Relaxed point defects in CsGaSeTe (C2/c)

Each is one defect in a periodic cell, named by the atoms that it adds and removes. Nearby atoms may have rearranged, and its site needn't be the most stable one. Unless it was free, the lattice is the bulk crystal's, which may come from another functional.

Cs in place of one Te atom (Cs17Ga16Se16Te15, charge +3), loosely relaxed in r2SCAN:
64
Lattice="11.6499 0 0.0037 0 11.6506 0 -2.9061 0 17.3092" pbc="T T T"
Te 5.091 2.171 1.309
Te 11.071 7.869 1.275
Te 8.159 4.933 1.426
Te 2.205 10.917 1.458
Cs 7.983 10.911 2.021
Cs 5.088 8.031 2.058
Cs 2.383 5.069 2.223
Cs 10.979 1.989 2.294
Ga 3.717 0.747 3.04
Ga 6.568 3.513 3.013
Ga 9.6 6.505 2.989
Ga 0.758 9.35 3.008
Se 8.079 7.909 4.218
Se 8.012 2.117 4.34
Se 5.228 5.039 4.321
Se -0.653 5.064 4.319
Se -0.714 10.769 4.28
Se 5.105 10.92 4.339
Se 2.284 2.166 4.362
Se 2.202 7.985 4.363
Ga 6.53 0.72 5.639
Ga 3.79 3.579 5.621
Ga 0.719 6.557 5.639
Ga 9.51 9.311 5.562
Cs 8.059 5.079 6.632
Cs 5.168 7.977 6.64
Cs 2.18 10.899 6.64
Cs -0.713 2.126 6.68
Te 8.052 10.832 7.136
Te 2.268 5.07 7.161
Te 5.158 2.174 7.322
Te -0.765 7.937 7.289
Te 9.433 3.707 10.034
Te 3.64 9.496 9.964
Te 0.715 0.763 10.087
Te 6.538 6.579 10.205
Cs 6.475 0.547 10.411
Cs 0.913 6.668 10.394
Cs 3.694 3.675 10.573
Cs 9.435 9.413 10.568
Ga -0.787 2.256 11.594
Ga 2.213 10.912 11.642
Ga 8.041 5.084 11.708
Ga 5.007 8.108 11.702
Se 3.618 0.764 12.936
Se 0.697 9.509 12.92
Se -2.104 0.755 13.022
Se 0.711 3.56 13.036
Se 3.566 6.649 13.003
Se 6.468 9.531 13.022
Se 6.625 3.79 13.236
Se 9.341 6.501 13.231
Ga 7.679 1.819 13.876
Ga -0.342 5.439 13.871
Ga 2.186 8.181 14.242
Ga 4.943 10.922 14.26
Cs 0.788 0.656 15.387
Cs 3.625 3.633 15.409
Cs -2.155 9.522 15.409
Cs 5.964 7.1 15.559
Te 6.549 0.729 15.871
Te 0.754 6.57 15.864
Te 3.408 9.695 16.004
Cs 8.604 4.524 16.473

Cs in place of one Te atom (Cs17Ga16Se16Te15, charge -1), loosely relaxed in r2SCAN:
64
Lattice="11.6499 0 0.0037 0 11.6506 0 -2.9061 0 17.3092" pbc="T T T"
Te 5.165 2.11 1.309
Te 11 7.894 1.294
Te 2.203 10.888 1.446
Te 7.894 5.137 1.496
Cs 2.389 5.038 1.757
Cs 5.11 8.078 1.844
Cs 8.09 10.926 1.911
Cs 11.014 1.947 2.157
Ga 3.729 0.718 3.009
Ga 6.492 3.542 3.049
Ga 9.536 6.541 3.013
Ga 0.749 9.334 3
Se -0.677 5.042 4.245
Se 2.255 2.157 4.281
Se 8.005 2.152 4.325
Se 5.083 5.038 4.309
Se 2.209 7.899 4.272
Se 8.075 7.969 4.292
Se -0.684 10.776 4.313
Se 5.151 10.902 4.301
Ga 6.535 0.727 5.627
Ga 3.692 3.567 5.627
Ga 0.723 6.507 5.58
Ga 9.539 9.333 5.639
Cs 2.207 10.857 6.629
Cs 8.022 5.08 6.716
Cs 5.125 7.938 6.709
Cs -0.725 2.174 6.773
Te 2.182 5.04 7.191
Te 8.047 10.865 7.175
Te 5.103 2.145 7.3
Te -0.684 7.897 7.294
Te 0.93 0.825 9.906
Te 3.751 9.576 9.91
Te 9.456 3.752 10.064
Te 6.645 6.602 10.173
Cs 6.605 0.826 10.57
Cs 9.482 9.331 10.556
Cs 3.635 3.834 10.676
Cs 0.437 6.432 11.188
Ga -0.701 2.125 11.535
Ga 5.122 8.184 11.63
Ga 2.344 11.018 11.591
Ga 7.937 5.004 11.918
Se -2.115 0.503 12.6
Se 3.725 0.861 12.908
Se 0.84 9.638 12.877
Se 6.551 9.657 12.924
Se 0.615 3.46 13.025
Se 6.449 3.487 12.992
Se 3.654 6.826 12.981
Se 9.262 6.135 13.553
Ga 8.61 2.337 14.013
Ga 2.232 8.288 14.346
Ga 5.203 11.176 14.293
Ga -1.032 4.201 14.853
Cs 0.579 0.729 15.247
Cs 3.454 3.8 15.207
Cs -2.008 9.35 15.166
Cs 6.029 7.364 15.414
Te 6.956 0.696 15.882
Te 0.888 6.735 15.866
Te 3.538 9.955 15.945
Cs 7.712 4.373 16.434

Cs in place of one Te atom (Cs17Ga16Se16Te15, charge +2, atomic moments summing to 0.5 μB), loosely relaxed in r2SCAN:
64
Lattice="11.6499 0 0.0037 0 11.6506 0 -2.9061 0 17.3092" pbc="T T T"
Te 5.118 2.148 1.305
Te 10.983 7.955 1.298
Te 8.083 5.021 1.42
Te 2.225 10.887 1.43
Cs 5.14 7.995 2.012
Cs 8.034 10.887 1.962
Cs 10.963 1.933 2.223
Cs 2.425 5.063 2.188
Ga 3.729 0.718 3.015
Ga 6.564 3.522 3.009
Ga 9.552 6.544 3.009
Ga 0.752 9.381 3.011
Se -0.647 5.068 4.242
Se 8.007 2.106 4.31
Se 2.286 2.151 4.32
Se 5.194 5.009 4.331
Se 2.198 7.961 4.313
Se 8.073 7.96 4.268
Se -0.701 10.798 4.31
Se 5.147 10.909 4.3
Ga 6.545 0.703 5.64
Ga 3.754 3.559 5.642
Ga 0.721 6.54 5.607
Ga 9.521 9.35 5.614
Cs 8.052 5.067 6.646
Cs 2.213 10.886 6.637
Cs -0.698 2.15 6.671
Cs 5.148 7.966 6.666
Te 2.225 5.054 7.176
Te 8.051 10.853 7.192
Te 5.151 2.141 7.324
Te -0.725 7.925 7.287
Te 0.776 0.765 10.04
Te 9.456 3.739 10.007
Te 3.639 9.49 9.966
Te 6.557 6.586 10.189
Cs 0.782 6.589 10.484
Cs 6.556 0.731 10.601
Cs 3.724 3.689 10.585
Cs 9.419 9.403 10.56
Ga -0.794 2.19 11.548
Ga 2.214 10.903 11.643
Ga 8.004 5.045 11.731
Ga 5.006 8.105 11.691
Se -2.14 0.672 12.861
Se 0.722 3.538 12.945
Se 0.677 9.507 12.921
Se 3.586 0.762 12.96
Se 3.548 6.641 12.985
Se 6.447 9.537 13.023
Se 6.629 3.699 13.183
Se 9.321 6.47 13.233
Ga -0.473 5.249 13.966
Ga 8.17 2.128 14.196
Ga 2.145 8.15 14.24
Ga 4.979 10.981 14.299
Cs 0.661 0.734 15.325
Cs 3.664 3.596 15.355
Cs -2.169 9.538 15.363
Cs 5.958 7.09 15.453
Te 6.631 0.757 15.86
Te 0.716 6.491 15.871
Te 3.39 9.674 15.98
Cs 8.462 4.638 16.69

Ga in place of one Se atom (Cs16Ga17Se15Te16, charge +1), loosely relaxed in r2SCAN:
64
Lattice="11.6499 0 0.0037 0 11.6506 0 -2.9061 0 17.3092" pbc="T T T"
Te 5.087 2.11 1.304
Te 7.768 5.136 1.359
Te 2.092 10.943 1.494
Te 11.17 7.534 1.812
Cs 4.973 8.119 1.84
Cs 10.915 2.204 1.918
Cs 2.459 4.966 1.861
Cs 7.984 11.04 1.876
Ga 3.65 0.776 3.038
Ga 6.446 3.561 2.998
Ga 8.95 6.574 3.132
Ga 0.784 9.393 3.166
Se 7.703 8.284 4.194
Se 2.196 2.236 4.334
Se 8.013 2.237 4.293
Se 5.093 5.052 4.328
Ga 10.907 5.824 4.323
Se -0.727 10.861 4.326
Se 5.107 11 4.324
Se 2.484 8.226 4.462
Ga 9.409 9.416 5.513
Ga 6.555 0.79 5.605
Ga 3.744 3.557 5.65
Ga 1.204 6.55 5.552
Cs -0.705 2.204 6.71
Cs 2.227 11.034 6.748
Cs 7.768 4.978 6.767
Cs 5.208 8.094 6.802
Te -0.946 7.585 6.891
Te 8.078 10.954 7.173
Te 5.127 2.134 7.341
Te 2.364 5.075 7.304
Te 9.472 3.635 9.979
Te 3.634 9.449 9.99
Te 0.724 0.717 10.114
Te 6.568 6.557 10.129
Cs 0.714 6.547 10.6
Cs 9.488 9.436 10.587
Cs 6.578 0.695 10.668
Cs 3.666 3.621 10.709
Ga -0.777 2.214 11.679
Ga 8.063 5.048 11.685
Ga 5.06 8.049 11.693
Ga 2.225 10.866 11.682
Se -2.174 0.735 12.983
Se 3.638 0.678 12.987
Se 0.691 3.628 12.977
Se 6.6 3.641 12.995
Se 9.463 6.523 12.986
Se 3.652 6.574 12.985
Se 6.543 9.446 12.993
Se 0.751 9.458 12.978
Ga 8.073 2.219 14.279
Ga -0.776 5.046 14.272
Ga 2.236 8.052 14.266
Ga 5.063 10.861 14.277
Cs 0.709 0.69 15.323
Cs 3.628 3.622 15.273
Cs 6.579 6.544 15.393
Cs -2.195 9.432 15.383
Te 6.565 0.721 15.834
Te 0.722 6.559 15.82
Te -2.181 3.637 15.987
Te 3.663 9.444 15.976

Ga in place of one Se atom (Cs16Ga17Se15Te16, charge +3), relaxed in r2SCAN:
64
Lattice="11.6499 0 0.0037 0 11.6506 0 -2.9061 0 17.3092" pbc="T T T"
Te 10.93 8.008 1.31
Te 4.856 2.473 1.398
Te 7.835 5.243 1.497
Te 1.982 11.102 1.505
Cs 10.502 2.524 1.638
Cs 2.074 5.266 1.843
Cs 5.086 7.964 1.839
Cs 8.2 10.859 1.822
Ga 4.157 0.394 2.56
Ga 9.497 6.61 3.026
Ga 6.499 3.678 3.107
Ga 0.671 9.276 3.061
Ga 1.387 0.896 3.939
Se 5.135 10.828 4.245
Se 7.933 2.198 4.314
Se 10.906 5.104 4.29
Se 8.062 8.087 4.288
Se -0.669 10.9 4.309
Se 5.054 5.165 4.393
Se 2.196 7.995 4.37
Ga 6.508 0.748 5.557
Ga 0.639 6.593 5.585
Ga 9.454 9.394 5.725
Ga 3.941 3.942 6.022
Cs 8.092 5.165 6.771
Cs 5.177 8.032 6.836
Cs -0.859 2.091 6.875
Cs 2.032 10.624 7.037
Te 4.792 1.885 7.196
Te 1.968 4.975 7.212
Te 7.946 10.94 7.185
Te -0.756 7.965 7.332
Te 9.522 3.682 9.996
Te 3.74 9.483 10.031
Te 0.798 0.769 10.117
Te 6.595 6.561 10.127
Cs 6.602 0.759 10.711
Cs 3.7 3.676 10.716
Cs 0.782 6.58 10.738
Cs 9.481 9.477 10.722
Ga -0.717 2.257 11.681
Ga 8.098 5.069 11.7
Ga 5.117 8.046 11.728
Ga 2.286 10.906 11.69
Se 3.688 0.716 13.001
Se -2.122 0.782 12.971
Se 0.741 3.659 12.994
Se 6.642 3.66 13.009
Se -2.155 6.529 13.012
Se 3.695 6.604 13.031
Se 0.82 9.495 12.985
Se 6.561 9.462 13.035
Ga 8.112 2.234 14.28
Ga -0.725 5.07 14.291
Ga 2.269 8.081 14.301
Ga 5.083 10.89 14.298
Cs 0.773 0.747 15.246
Cs -2.127 9.473 15.225
Cs 3.691 3.653 15.263
Cs 6.584 6.549 15.307
Te 6.623 0.717 15.845
Te 0.768 6.575 15.865
Te -2.096 3.611 15.985
Te 3.64 9.519 16.015

Ga in place of one Se atom (Cs16Ga17Se15Te16, charge -1), relaxed in r2SCAN:
64
Lattice="11.6499 0 0.0037 0 11.6506 0 -2.9061 0 17.3092" pbc="T T T"
Te 5.162 2.042 1.319
Te 7.573 5.359 1.357
Te 2.168 10.9 1.499
Te 11.215 7.503 1.616
Cs 2.587 4.937 1.824
Cs 10.96 1.977 1.864
Cs 8.017 10.911 1.993
Cs 4.951 8.156 2.053
Ga 6.453 3.649 2.964
Ga 3.711 0.735 3.073
Ga 0.764 9.297 3.106
Ga 9.145 6.424 3.333
Ga -0.438 5.144 3.571
Se 2.244 2.199 4.312
Se 8.013 2.301 4.266
Se 10.911 10.811 4.285
Se 5.081 5.057 4.381
Se 7.825 8.226 4.366
Se 5.165 11.002 4.415
Se 2.307 8.143 4.521
Ga 0.609 6.531 5.411
Ga 6.585 0.886 5.641
Ga 3.652 3.623 5.702
Ga 9.481 9.415 5.671
Cs -0.679 2.277 6.526
Cs 8.015 5.179 6.668
Cs 5.078 8.011 6.734
Cs 2.134 10.969 6.694
Te 2.131 5.095 7.232
Te 8.129 11.095 7.217
Te -0.782 7.968 7.332
Te 5.149 2.242 7.361
Te 9.437 3.607 9.979
Te 3.651 9.471 10.004
Te 0.709 0.724 10.109
Te 6.541 6.546 10.122
Cs 6.543 0.705 10.64
Cs 3.612 3.65 10.605
Cs 0.71 6.55 10.59
Cs 9.441 9.472 10.599
Ga -0.794 2.207 11.675
Ga 8.039 5.039 11.675
Ga 5.059 8.046 11.697
Ga 2.21 10.878 11.675
Se 3.617 0.691 12.99
Se 9.461 0.728 12.993
Se 0.673 3.623 12.976
Se 6.572 3.635 12.991
Se 9.433 6.52 12.98
Se 3.652 6.573 12.991
Se 6.519 9.441 13.022
Se 0.746 9.462 12.979
Ga 8.052 2.216 14.276
Ga -0.797 5.049 14.262
Ga 2.229 8.049 14.266
Ga 5.024 10.862 14.286
Cs 3.624 3.627 15.344
Cs 0.693 0.694 15.359
Cs 6.55 6.527 15.477
Cs -2.194 9.38 15.471
Te 6.545 0.707 15.827
Te 0.721 6.551 15.801
Te -2.206 3.641 15.971
Te 3.618 9.456 15.99

Ga in place of one Se atom (Cs16Ga17Se15Te16, charge -3), relaxed in r2SCAN:
64
Lattice="11.6499 0 0.0037 0 11.6506 0 -2.9061 0 17.3092" pbc="T T T"
Te 5.183 2.149 1.251
Te 10.893 8.023 1.307
Te 2.303 10.749 1.39
Te 8.092 5.058 1.452
Cs 10.839 2.118 1.937
Cs 2.322 4.972 2.006
Cs 5.106 8.004 2.05
Cs 7.953 10.959 2.03
Ga 6.494 3.593 2.979
Ga 0.728 9.405 2.963
Ga 9.544 6.591 3.062
Ga 3.499 0.943 3.17
Se 7.96 2.177 4.328
Se -0.645 5.104 4.323
Se 5.192 5.102 4.31
Se 2.146 7.981 4.326
Se 8.024 8.038 4.324
Se -0.701 10.855 4.314
Se 5.142 10.953 4.323
Ga 1.741 2.172 4.402
Ga 3.533 3.49 5.462
Ga 9.517 9.418 5.621
Ga 6.464 0.781 5.666
Ga 0.752 6.546 5.701
Cs 7.977 5.095 6.582
Cs 5.087 8.021 6.577
Cs 2.234 10.988 6.633
Cs -0.884 2.188 6.701
Te 8.046 10.932 7.212
Te 2.33 5.243 7.317
Te -0.751 7.992 7.327
Te 5.182 2.277 7.381
Te 9.478 3.651 9.999
Te 3.65 9.458 9.969
Te 0.707 0.742 10.066
Te 6.568 6.573 10.08
Cs 6.568 0.714 10.608
Cs 3.646 3.64 10.58
Cs 0.752 6.557 10.612
Cs 9.476 9.471 10.629
Ga 2.22 10.894 11.646
Ga -0.756 2.227 11.694
Ga 8.047 5.07 11.672
Ga 5.063 8.053 11.686
Se -2.17 0.745 12.993
Se 3.636 0.687 12.973
Se 0.728 3.637 12.999
Se 6.589 3.649 12.979
Se 9.467 6.52 12.994
Se 3.658 6.558 12.977
Se 0.774 9.478 12.974
Se 6.552 9.455 12.991
Ga 8.059 2.227 14.306
Ga -0.761 5.046 14.309
Ga 2.23 8.035 14.302
Ga 5.061 10.872 14.302
Cs 0.745 0.704 15.422
Cs 3.668 3.648 15.357
Cs 6.557 6.54 15.371
Cs -2.148 9.462 15.387
Te 6.525 0.761 15.854
Te 0.697 6.566 15.872
Te -2.16 3.62 15.99
Te 3.667 9.433 15.984

Ga in place of one Se atom (Cs16Ga17Se15Te16, charge +2, atomic moments summing to 0.5 μB), loosely relaxed in r2SCAN:
64
Lattice="11.6499 0 0.0037 0 11.6506 0 -2.9061 0 17.3092" pbc="T T T"
Te 5.136 2.095 1.305
Te 7.86 5.063 1.377
Te 2.115 10.916 1.461
Cs 2.516 4.891 1.784
Te 11.22 7.535 1.823
Cs 4.971 8.104 1.793
Cs 7.938 11.087 1.838
Cs 10.934 2.15 1.86
Ga 8.951 6.746 2.926
Ga 3.661 0.76 3.014
Ga 6.448 3.55 3.039
Ga 0.785 9.459 3.172
Se 7.736 8.276 4.203
Se 2.2 2.21 4.306
Se 8.009 2.226 4.326
Se 5.094 5.07 4.333
Ga 10.896 5.827 4.344
Se 10.921 10.902 4.329
Se 5.101 10.982 4.319
Se 2.461 8.229 4.47
Ga 9.41 9.485 5.517
Ga 6.543 0.771 5.616
Ga 3.738 3.541 5.603
Ga 1.207 6.734 5.758
Cs -0.755 2.118 6.776
Cs 7.723 4.916 6.843
Cs 5.207 8.078 6.846
Cs 2.285 11.09 6.791
Te -0.997 7.608 6.906
Te 8.036 10.921 7.208
Te 5.09 2.123 7.332
Te 2.239 4.971 7.261
Te 9.488 3.642 9.99
Te 3.628 9.441 9.992
Te 0.728 0.716 10.13
Te 6.569 6.558 10.14
Cs 6.568 0.705 10.686
Cs 3.666 3.621 10.735
Cs 0.728 6.538 10.661
Cs 9.481 9.456 10.661
Ga -0.77 2.218 11.687
Ga 8.068 5.044 11.687
Ga 5.054 8.047 11.692
Ga 2.228 10.86 11.687
Se -2.174 0.745 12.981
Se 3.643 0.673 12.982
Se 0.697 3.626 12.987
Se 6.598 3.634 12.979
Se -2.179 6.519 12.979
Se 3.651 6.569 12.982
Se 6.536 9.45 12.979
Se 0.758 9.456 12.984
Ga 8.068 2.222 14.273
Ga -0.775 5.042 14.273
Ga 2.246 8.052 14.267
Ga 5.063 10.858 14.273
Cs 3.632 3.616 15.236
Cs 0.722 0.7 15.303
Cs 6.569 6.539 15.323
Cs -2.185 9.448 15.307
Te 6.566 0.717 15.822
Te 0.728 6.561 15.811
Te -2.195 3.644 15.979
Te 3.672 9.439 15.977

Ga in place of one Se atom (Cs16Ga17Se15Te16, charge -2, atomic moments summing to 0.3 μB), relaxed in r2SCAN:
64
Lattice="11.6499 0 0.0037 0 11.6506 0 -2.9061 0 17.3092" pbc="T T T"
Te 5.147 2.164 1.267
Te 10.913 7.977 1.303
Te 2.293 10.75 1.375
Te 8.083 5.061 1.456
Cs 10.824 2.123 1.938
Cs 2.251 5.075 2.017
Cs 5.118 7.989 2.043
Cs 7.953 10.959 2.013
Ga 6.473 3.599 2.995
Ga 0.724 9.405 2.954
Ga 9.543 6.58 3.05
Ga 3.527 0.896 3.18
Ga 1.791 2.239 4.321
Se 7.95 2.173 4.324
Se -0.673 5.124 4.344
Se 5.173 5.111 4.318
Se 2.141 7.998 4.331
Se 8.051 8.025 4.306
Se -0.71 10.855 4.289
Se 5.171 10.912 4.323
Ga 3.567 3.484 5.496
Ga 9.528 9.417 5.614
Ga 6.469 0.765 5.662
Ga 0.745 6.567 5.706
Cs 7.985 5.089 6.604
Cs 5.124 8.019 6.595
Cs 2.245 10.98 6.589
Cs -0.854 2.166 6.686
Te 8.059 10.92 7.211
Te 2.319 5.24 7.308
Te -0.735 8.022 7.338
Te 5.187 2.245 7.397
Te 9.481 3.652 10.009
Te 3.65 9.47 9.985
Te 0.726 0.724 10.116
Te 6.573 6.565 10.114
Cs 6.575 0.706 10.6
Cs 3.635 3.639 10.562
Cs 0.737 6.551 10.603
Cs 9.468 9.469 10.612
Ga -0.757 2.228 11.689
Ga 8.056 5.063 11.688
Ga 5.061 8.052 11.674
Ga 2.232 10.881 11.676
Se 3.636 0.695 12.994
Se -2.169 0.759 12.991
Se 0.713 3.626 13.005
Se 6.583 3.646 12.979
Se 9.465 6.524 13.007
Se 3.654 6.578 12.978
Se 6.531 9.447 12.997
Se 0.765 9.472 12.985
Ga 8.055 2.231 14.281
Ga -0.761 5.048 14.293
Ga 2.233 8.047 14.278
Ga 5.055 10.869 14.283
Cs 0.73 0.709 15.442
Cs 3.66 3.66 15.399
Cs 6.551 6.535 15.388
Cs -2.174 9.466 15.396
Te 6.55 0.728 15.829
Te 0.734 6.557 15.841
Te -2.189 3.64 15.979
Te 3.651 9.448 15.977

Ga in place of one Te atom (Cs16Ga17Se16Te15, charge +1), loosely relaxed in r2SCAN:
64
Lattice="11.6499 0 0.0037 0 11.6506 0 -2.9061 0 17.3092" pbc="T T T"
Te 5.077 2.202 1.295
Te 10.948 7.981 1.331
Te 8.027 5.073 1.455
Te 2.151 10.943 1.477
Cs 10.904 2.151 2.014
Cs 2.194 5.103 1.965
Cs 5.092 8.024 2.029
Cs 8.007 10.898 2.013
Ga 3.679 0.789 3.015
Ga 6.5 3.59 3.011
Ga 9.517 6.58 3.024
Ga 0.683 9.408 3.035
Se 2.212 2.201 4.315
Se 7.967 2.177 4.313
Se -0.715 5.109 4.313
Se 5.097 5.068 4.314
Se 2.167 8.005 4.326
Se 8.042 7.984 4.325
Se 10.918 10.88 4.33
Se 5.074 10.959 4.317
Ga 6.476 0.788 5.609
Ga 3.694 3.594 5.622
Ga 0.696 6.582 5.611
Ga 9.511 9.399 5.622
Cs -0.72 2.18 6.673
Cs 8 5.081 6.667
Cs 5.113 8 6.669
Cs 2.173 10.931 6.672
Te 7.986 10.926 7.139
Te 2.202 5.097 7.181
Te 5.084 2.184 7.335
Te -0.727 7.975 7.302
Te 9.476 3.641 10.04
Te 3.662 9.472 9.975
Te 0.808 0.856 10.154
Te 6.482 6.433 10.157
Cs 9.439 9.48 10.388
Cs 6.528 0.745 10.629
Cs 3.629 3.653 10.641
Cs 0.774 6.544 10.612
Ga -0.868 2.143 11.728
Ga 8.168 5.154 11.721
Ga 5.042 8.033 11.674
Ga 2.265 10.907 11.664
Se 9.473 0.402 12.815
Se 9.489 6.89 12.792
Se 0.782 9.477 12.931
Se 3.669 0.719 13.007
Se 3.627 6.569 13.002
Se 6.513 9.463 12.955
Se 0.139 3.509 13.46
Se 7.184 3.794 13.474
Ga 2.246 8.106 14.255
Ga 5.049 10.841 14.272
Ga 8.307 1.686 14.421
Ga -0.998 5.595 14.389
Ga -2.194 3.661 15.107
Cs 3.67 3.647 15.337
Cs 0.824 0.509 15.396
Cs 6.435 6.769 15.399
Cs -2.162 9.466 15.399
Te 6.543 0.607 15.923
Te 0.76 6.679 15.898
Te 3.636 9.473 15.992

Ga in place of one Te atom (Cs16Ga17Se16Te15, charge +3), relaxed in r2SCAN:
64
Lattice="11.6499 0 0.0037 0 11.6506 0 -2.9061 0 17.3092" pbc="T T T"
Te 5.094 2.174 1.342
Te 10.997 7.932 1.337
Te 8.06 5.031 1.464
Te 2.186 10.915 1.466
Cs 10.935 2.16 2.106
Cs 2.202 5.074 2.064
Cs 5.093 8.016 2.122
Cs 7.994 10.918 2.093
Ga 3.685 0.755 3.044
Ga 6.52 3.574 3.04
Ga 9.546 6.549 3.035
Ga 0.707 9.397 3.036
Se 2.229 2.185 4.327
Se 7.976 2.163 4.345
Se -0.694 5.106 4.347
Se 5.104 5.051 4.316
Se 8.066 7.98 4.294
Se 10.918 10.855 4.309
Se 2.161 7.994 4.35
Se 5.097 10.954 4.352
Ga 3.694 3.594 5.625
Ga 9.51 9.395 5.609
Ga 6.513 0.762 5.655
Ga 0.7 6.582 5.652
Cs -0.719 2.146 6.611
Cs 8.011 5.095 6.626
Cs 5.124 7.994 6.617
Cs 2.175 10.92 6.635
Te 2.204 5.077 7.21
Te 8.023 10.889 7.192
Te 5.102 2.199 7.333
Te -0.752 7.992 7.319
Te 9.486 3.646 10.021
Te 3.666 9.466 10
Te 0.738 0.737 10.128
Te 6.552 6.582 10.187
Cs 6.46 0.564 10.417
Cs 0.899 6.663 10.413
Cs 3.637 3.65 10.538
Cs 9.467 9.489 10.535
Ga -0.752 2.224 11.632
Ga 8.06 5.062 11.592
Ga 5.039 8.09 11.743
Ga 2.24 10.881 11.681
Se 3.644 0.735 12.981
Se 3.627 6.606 13.039
Se 0.731 9.473 12.969
Se -2.068 0.726 13.069
Se 0.754 3.528 13.073
Se 6.514 9.484 13.065
Se 6.741 3.784 13.281
Se 9.353 6.383 13.273
Ga 7.749 1.741 14.026
Ga -0.257 5.366 14.024
Ga 2.25 8.149 14.27
Ga 4.966 10.866 14.284
Ga 8.832 4.308 14.942
Cs 0.812 0.628 15.485
Cs 3.659 3.633 15.508
Cs -2.149 9.485 15.505
Cs 6.126 6.937 15.654
Te 6.511 0.693 15.932
Te 0.786 6.611 15.927
Te 3.517 9.589 16.04

Ga in place of one Te atom (Cs16Ga17Se16Te15, charge -1), relaxed in r2SCAN:
64
Lattice="11.6499 0 0.0037 0 11.6506 0 -2.9061 0 17.3092" pbc="T T T"
Te 5.096 2.186 1.321
Te 10.921 7.999 1.32
Te 8.005 5.085 1.482
Te 2.191 10.903 1.472
Cs 2.189 5.099 1.942
Cs 8.006 10.933 1.94
Cs 10.908 2.174 1.952
Cs 5.087 7.999 1.958
Ga 3.686 0.772 3.022
Ga 6.493 3.592 3.04
Ga 9.504 6.601 3.03
Ga 0.683 9.401 3.024
Se 2.21 2.19 4.312
Se 7.96 2.181 4.347
Se 5.086 5.069 4.342
Se 10.914 5.132 4.336
Se 2.149 7.984 4.33
Se 8.03 8.013 4.329
Se 10.908 10.881 4.309
Se 5.103 10.952 4.325
Ga 3.672 3.592 5.633
Ga 9.503 9.422 5.63
Ga 6.491 0.771 5.654
Ga 0.671 6.595 5.65
Cs -0.767 2.186 6.641
Cs 2.188 10.89 6.645
Cs 8.001 5.102 6.741
Cs 5.094 8.008 6.737
Te 2.165 5.075 7.208
Te 8.001 10.91 7.205
Te 5.061 2.179 7.35
Te -0.741 8.024 7.342
Ga 0.67 0.679 9.865
Te 9.492 3.638 9.993
Te 3.65 9.473 9.985
Te 6.551 6.565 10.16
Cs 6.567 0.732 10.684
Cs 3.739 3.76 10.733
Cs 0.733 6.552 10.682
Cs 9.338 9.359 10.723
Ga 2.066 11.048 11.538
Ga -0.595 2.067 11.564
Ga 8.096 5.022 11.658
Ga 5.014 8.094 11.677
Se -2.175 0.729 12.972
Se 3.632 0.735 12.96
Se 0.728 3.641 12.987
Se 6.622 3.643 13.012
Se -2.183 6.495 13.016
Se 3.63 6.618 13.023
Se 0.722 9.479 12.953
Se 6.489 9.478 13.026
Ga 8.088 2.187 14.279
Ga -0.733 5.027 14.288
Ga 2.174 8.101 14.272
Ga 5.006 10.931 14.28
Cs 0.73 0.723 15.255
Cs 3.638 3.643 15.308
Cs 6.546 6.55 15.326
Cs -2.171 9.491 15.309
Te 6.539 0.743 15.866
Te 0.72 6.575 15.87
Te -2.156 3.606 15.986
Te 3.579 9.519 15.984

Ga in place of one Te atom (Cs16Ga17Se16Te15, charge -3), loosely relaxed in r2SCAN:
64
Lattice="11.6499 0 0.0037 0 11.6506 0 -2.9061 0 17.3092" pbc="T T T"
Te 5.091 2.186 1.3
Te 10.92 8.005 1.31
Te 2.185 10.97 1.407
Te 7.982 5.125 1.467
Cs 2.19 5.1 1.946
Cs 8.02 10.919 1.936
Cs 10.909 2.184 1.971
Cs 5.067 8.012 1.977
Ga 3.681 0.778 2.988
Ga 6.499 3.593 3.026
Ga 9.513 6.61 3.015
Ga 0.697 9.439 3.009
Se 2.214 2.188 4.297
Se 7.99 2.183 4.329
Se 10.917 5.122 4.305
Se 2.148 7.983 4.325
Se 8.04 8.014 4.327
Se 10.895 10.898 4.329
Se 5.105 10.958 4.287
Se 5.08 5.057 4.362
Ga 6.511 0.766 5.628
Ga 0.691 6.571 5.637
Ga 9.508 9.425 5.646
Ga 3.668 3.57 5.657
Cs -0.743 2.167 6.749
Cs 2.189 10.919 6.729
Cs 8.013 5.091 6.755
Cs 5.067 7.988 6.771
Te 2.124 5.017 7.224
Te 7.956 10.879 7.205
Te 5.086 2.144 7.334
Te -0.73 7.999 7.325
Ga 0.696 0.724 9.688
Te 9.475 3.643 9.985
Te 3.634 9.466 9.977
Te 6.55 6.563 10.196
Cs 6.562 0.736 10.728
Cs 3.595 3.602 10.736
Cs 0.726 6.544 10.72
Cs 9.489 9.503 10.713
Ga -0.503 1.973 11.44
Ga 1.953 11.148 11.42
Ga 8.107 5.012 11.675
Ga 4.996 8.108 11.681
Se 3.623 0.689 12.972
Se -2.176 0.772 12.987
Se 0.685 3.637 13
Se 6.612 3.647 13.03
Se -2.187 6.512 13.028
Se 3.634 6.609 13.035
Se 0.756 9.474 12.975
Se 6.498 9.469 13.031
Ga 8.096 2.196 14.318
Ga -0.737 5.027 14.321
Ga 2.182 8.103 14.307
Ga 5.006 10.927 14.312
Cs 0.731 0.724 15.197
Cs 3.635 3.636 15.247
Cs 6.544 6.557 15.294
Cs -2.165 9.507 15.257
Te 6.549 0.747 15.931
Te 0.733 6.574 15.931
Te -2.198 3.652 16.054
Te 3.632 9.465 16.052
